Relaxed surfaces of AlAs (P63mc)

Miller indices refer to the conventional cell with roughly a = 4.0 Å, c = 6.6 Å. A slab's termination, or an adsorbate's site, needn't be the most stable one. Unless it was free, the lattice is the bulk crystal's, which may come from another functional.

A (10-10) slab (6 Al and 6 As atoms), relaxed in RPBE:
12
Lattice="4.0747 0 0 0 6.686 0 0 0 22.1538" pbc="T T F"
As 2.037 2.577 6.715
Al 2.037 0.344 7.554
Al 0 3.173 8.04
As 0 5.755 8.135
As 0 2.432 10.455
Al 0 6.603 10.528
Al 2.037 3.26 11.626
As 2.037 5.775 11.699
As 2.037 2.412 14.018
Al 2.037 6.516 14.114
Al 0 3.687 14.6
As 0 5.92 15.439

A (10-10) slab with H added as an adsorbate (12 Al, 12 As and 1 H atoms, net moment 1 μB), relaxed in RPBE with the first 16 atoms held:
25
Lattice="4.0747 6.686 0 -4.0747 6.686 0 0 0 22.1538" pbc="T T F"
As -2.037 9.263 5.465
As 2.037 9.263 5.465
Al -2.037 7.03 6.304
Al 2.037 7.03 6.304
Al 0 3.173 6.79
Al 0 9.859 6.79
As 0 5.755 6.885
As 0 12.441 6.885
As 0 2.432 9.205
As 0 9.118 9.205
Al 0 6.603 9.278
Al 0 13.289 9.278
As -2.037 5.775 10.449
As 2.037 5.775 10.449
Al -2.037 9.946 10.376
Al 2.037 9.946 10.376
Al -2.136 6.602 12.83
Al 2.142 6.606 12.826
As -2.07 9.127 12.754
As 2.08 9.127 12.753
Al 0.005 10.295 13.361
As 0.003 5.755 13.747
Al 0.005 3.292 14.03
As 0.001 12.554 14.21
H 0.003 2.775 15.542

A (10-10) slab with H added as an adsorbate (12 Al, 12 As and 1 H atoms, net moment 1 μB), relaxed in RPBE with the first 16 atoms held:
25
Lattice="4.0747 6.686 0 -4.0747 6.686 0 0 0 22.1538" pbc="T T F"
As -2.037 9.263 5.465
As 2.037 9.263 5.465
Al -2.037 7.03 6.304
Al 2.037 7.03 6.304
Al 0 3.173 6.79
Al 0 9.859 6.79
As 0 5.755 6.885
As 0 12.441 6.885
As 0 2.432 9.205
As 0 9.118 9.205
Al 0 6.603 9.278
Al 0 13.289 9.278
As -2.037 5.775 10.449
As 2.037 5.775 10.449
Al -2.037 9.946 10.376
Al 2.037 9.946 10.376
Al 0.001 3.735 12.71
Al -2.182 6.63 12.805
Al 2.185 6.63 12.805
As -2.008 9.126 12.793
As 2.01 9.126 12.793
Al 0.001 10.392 13.327
As 0.002 5.917 13.798
As 0.001 12.619 14.25
H 0.003 5.859 15.323

A (10-10) slab with H added as an adsorbate (12 Al, 12 As and 1 H atoms), relaxed in RPBE with the first 16 atoms held:
25
Lattice="4.0747 6.686 0 -4.0747 6.686 0 0 0 22.1538" pbc="T T F"
As -2.037 9.263 5.465
As 2.037 9.263 5.465
Al -2.037 7.03 6.304
Al 2.037 7.03 6.304
Al 0 3.173 6.79
Al 0 9.859 6.79
As 0 5.755 6.885
As 0 12.441 6.885
As 0 2.432 9.205
As 0 9.118 9.205
Al 0 6.603 9.278
Al 0 13.289 9.278
As -2.037 5.775 10.449
As 2.037 5.775 10.449
Al -2.037 9.946 10.376
Al 2.037 9.946 10.376
H 0.001 10.815 11.33
As -2.066 9.075 12.768
As 2.069 9.073 12.768
Al -2.075 6.532 12.862
Al 2.077 6.531 12.863
Al 0.003 10.477 12.941
Al 0.002 3.645 13.372
As 0 5.903 14.194
As 0.001 12.53 14.263

A (10-10) slab with H added as an adsorbate (12 Al, 12 As and 1 H atoms, net moment 1 μB), relaxed in RPBE with the first 16 atoms held:
25
Lattice="4.0747 6.686 0 -4.0747 6.686 0 0 0 22.1538" pbc="T T F"
As -2.037 9.263 5.465
As 2.037 9.263 5.465
Al -2.037 7.03 6.304
Al 2.037 7.03 6.304
Al 0 3.173 6.79
Al 0 9.859 6.79
As 0 5.755 6.885
As 0 12.441 6.885
As 0 2.432 9.205
As 0 9.118 9.205
Al 0 6.603 9.278
Al 0 13.289 9.278
As -2.037 5.775 10.449
As 2.037 5.775 10.449
Al -2.037 9.946 10.376
Al 2.037 9.946 10.376
H -0.002 11.58 12.585
Al -1.944 6.589 12.825
Al 1.945 6.59 12.826
As -2.011 9.106 12.772
As 2.011 9.106 12.772
Al 0 3.612 13.351
As 0 12.421 13.899
Al 0 9.874 14.11
As 0.001 5.871 14.202

A (10-10) slab with H added as an adsorbate (12 Al, 12 As and 1 H atoms, net moment 1 μB), relaxed in RPBE with the first 16 atoms held:
25
Lattice="4.0747 6.686 0 -4.0747 6.686 0 0 0 22.1538" pbc="T T F"
As -2.037 9.263 5.465
As 2.037 9.263 5.465
Al -2.037 7.03 6.304
Al 2.037 7.03 6.304
Al 0 3.173 6.79
Al 0 9.859 6.79
As 0 5.755 6.885
As 0 12.441 6.885
As 0 2.432 9.205
As 0 9.118 9.205
Al 0 6.603 9.278
Al 0 13.289 9.278
As -2.037 5.775 10.449
As 2.037 5.775 10.449
Al -2.037 9.946 10.376
Al 2.037 9.946 10.376
Al 1.764 6.697 12.737
Al -0.087 10.674 12.691
As -2.04 9.117 12.775
As 1.954 9.213 12.798
Al -1.949 6.57 12.855
Al 0.002 3.662 13.291
H 3.458 6.986 13.525
As 0.023 5.888 14.238
As 0.183 12.543 14.325

A (10-10) slab (12 Al and 12 As atoms), relaxed in RPBE with the first 16 atoms held:
24
Lattice="4.0747 6.686 0 -4.0747 6.686 0 0 0 22.1538" pbc="T T F"
As -2.037 9.263 5.465
As 2.037 9.263 5.465
Al -2.037 7.03 6.304
Al 2.037 7.03 6.304
Al 0 3.173 6.79
Al 0 9.859 6.79
As 0 5.755 6.885
As 0 12.441 6.885
As 0 2.432 9.205
As 0 9.118 9.205
Al 0 6.603 9.278
Al 0 13.289 9.278
As -2.037 5.775 10.449
As 2.037 5.775 10.449
Al -2.037 9.946 10.376
Al 2.037 9.946 10.376
As -2.038 9.096 12.769
As 2.038 9.096 12.769
Al -2.034 6.514 12.869
Al 2.034 6.514 12.869
Al 0 3.685 13.362
Al 0 10.371 13.358
As 0 5.917 14.202
As 0 12.607 14.193

A (11-20) slab with H added as an adsorbate (8 Al, 8 As and 1 H atoms, net moment 1 μB), relaxed in RPBE with the first 8 atoms held:
17
Lattice="6.686 0 0 0 7.0575 0 0 0 20.032" pbc="T T F"
As 5.825 2.249 5.498
As 2.482 4.808 5.498
Al 3.552 2.752 6.246
Al 0.209 4.306 6.246
Al 6.577 1.232 7.644
Al 3.234 5.825 7.644
As 2.427 1.162 7.767
As 5.77 5.896 7.767
As 5.739 2.356 9.747
As 2.482 4.707 9.766
Al 6.668 4.682 9.797
Al 3.188 2.285 9.91
Al 0.313 0.932 11.313
As 5.687 5.965 11.685
Al 3.12 5.981 11.866
As 2.533 1.345 12.103
H 2.691 5.125 13.149

A (11-20) slab with H added as an adsorbate (8 Al, 8 As and 1 H atoms, net moment 1 μB), relaxed in RPBE with the first 8 atoms held:
17
Lattice="6.686 0 0 0 7.0575 0 0 0 20.032" pbc="T T F"
As 5.825 2.249 5.498
As 2.482 4.808 5.498
Al 3.552 2.752 6.246
Al 0.209 4.306 6.246
Al 6.577 1.232 7.644
Al 3.234 5.825 7.644
As 2.427 1.162 7.767
As 5.77 5.896 7.767
As 2.486 4.645 9.749
As 5.778 2.362 9.761
Al 0.006 4.688 9.757
Al 3.265 2.19 9.941
Al 3.439 6.518 11.027
Al 0.324 0.998 11.371
As 5.776 5.959 11.712
As 2.52 1.404 12.212
H 6.22 5.305 13.025

A (11-20) slab (8 Al and 8 As atoms), relaxed in RPBE with the first 8 atoms held:
16
Lattice="6.686 0 0 0 7.0575 0 0 0 20.032" pbc="T T F"
As 5.825 2.249 5.498
As 2.482 4.808 5.498
Al 3.552 2.752 6.246
Al 0.209 4.306 6.246
Al 6.577 1.232 7.644
Al 3.234 5.825 7.644
As 2.427 1.162 7.767
As 5.77 5.896 7.767
As 5.772 2.365 9.767
As 2.427 4.689 9.764
Al 3.236 2.295 9.889
Al 6.577 4.759 9.886
Al 0.211 0.773 11.288
Al 3.554 6.276 11.288
As 2.484 1.276 12.035
As 5.826 5.773 12.035

A (21-30) slab with H added as an adsorbate (12 Al, 12 As and 1 H atoms, net moment 1 μB), relaxed in RPBE with the first 12 atoms held:
25
Lattice="6.686 0 0 0 10.7805 0 0 0 21.0333" pbc="T T F"
As 2.493 8.574 5.507
As 5.822 6.045 5.973
Al 0.239 8.184 6.343
Al 3.552 6.689 6.617
As 2.518 1.601 6.76
Al 3.155 10.054 7.414
As 5.732 10.003 7.532
Al 0.275 1.354 7.584
Al 6.575 5.437 8.268
As 2.426 5.383 8.386
Al 3.223 2.998 8.684
As 5.76 3.102 8.823
As 2.464 9.24 9.708
Al 6.658 9.192 9.763
As 5.738 6.899 10.165
Al 3.189 6.898 10.267
As 2.421 2.336 10.983
Al 6.591 2.435 11.127
As 5.705 0.11 11.295
Al 3.212 0.011 11.544
Al 0.21 5.652 11.956
Al 3.542 4.158 12.208
As 2.474 6.314 12.582
H 2.737 10.348 13.006
As 5.805 3.782 13.066

A (21-30) slab with H added as an adsorbate (12 Al, 12 As and 1 H atoms, net moment 1 μB), relaxed in RPBE with the first 12 atoms held:
25
Lattice="6.686 0 0 0 10.7805 0 0 0 21.0333" pbc="T T F"
As 2.493 8.574 5.507
As 5.822 6.045 5.973
Al 0.239 8.184 6.343
Al 3.552 6.689 6.617
As 2.518 1.601 6.76
Al 3.155 10.054 7.414
As 5.732 10.003 7.532
Al 0.275 1.354 7.584
Al 6.575 5.437 8.268
As 2.426 5.383 8.386
Al 3.223 2.998 8.684
As 5.76 3.102 8.823
As 2.458 9.235 9.71
Al 6.652 9.202 9.755
As 5.74 6.906 10.165
Al 3.19 6.896 10.265
As 2.417 2.329 10.997
Al 6.588 2.439 11.118
As 5.731 0.078 11.396
Al 3.194 10.775 11.562
Al 0.215 5.653 11.946
Al 3.539 4.162 12.201
As 2.476 6.319 12.583
H 6.226 10.418 12.768
As 5.803 3.789 13.057

A (21-30) slab with H added as an adsorbate (12 Al, 12 As and 1 H atoms, net moment 1 μB), relaxed in RPBE with the first 12 atoms held:
25
Lattice="6.686 0 0 0 10.7805 0 0 0 21.0333" pbc="T T F"
As 2.493 8.574 5.507
As 5.822 6.045 5.973
Al 0.239 8.184 6.343
Al 3.552 6.689 6.617
As 2.518 1.601 6.76
Al 3.155 10.054 7.414
As 5.732 10.003 7.532
Al 0.275 1.354 7.584
Al 6.575 5.437 8.268
As 2.426 5.383 8.386
Al 3.223 2.998 8.684
As 5.76 3.102 8.823
As 2.412 9.25 9.709
Al 6.568 9.343 9.852
Al 3.306 6.954 10.127
As 5.79 6.95 10.13
Al 3.665 0.185 10.939
As 2.394 2.298 10.989
Al 6.509 2.307 11.147
Al 0.11 5.314 11.674
As 5.896 10.727 11.782
Al 3.675 3.916 12.302
As 2.427 6.034 12.28
As 5.867 3.646 13.192
H 2.865 6.918 13.453

A (21-30) slab (12 Al and 12 As atoms), relaxed in RPBE with the first 12 atoms held:
24
Lattice="6.686 0 0 0 10.7805 0 0 0 21.0333" pbc="T T F"
As 2.493 8.574 5.507
As 5.822 6.045 5.973
Al 0.239 8.184 6.343
Al 3.552 6.689 6.617
As 2.518 1.601 6.76
Al 3.155 10.054 7.414
As 5.732 10.003 7.532
Al 0.275 1.354 7.584
Al 6.575 5.437 8.268
As 2.426 5.383 8.386
Al 3.223 2.998 8.684
As 5.76 3.102 8.823
As 2.417 9.216 9.709
Al 6.566 9.321 9.851
As 5.768 6.936 10.148
Al 3.23 6.882 10.268
Al 3.617 0.183 10.949
As 2.388 2.316 10.999
Al 6.498 2.263 11.12
As 5.859 10.717 11.775
Al 0.206 5.628 11.917
Al 3.58 4.132 12.192
As 2.477 6.27 12.561
As 5.834 3.742 13.027
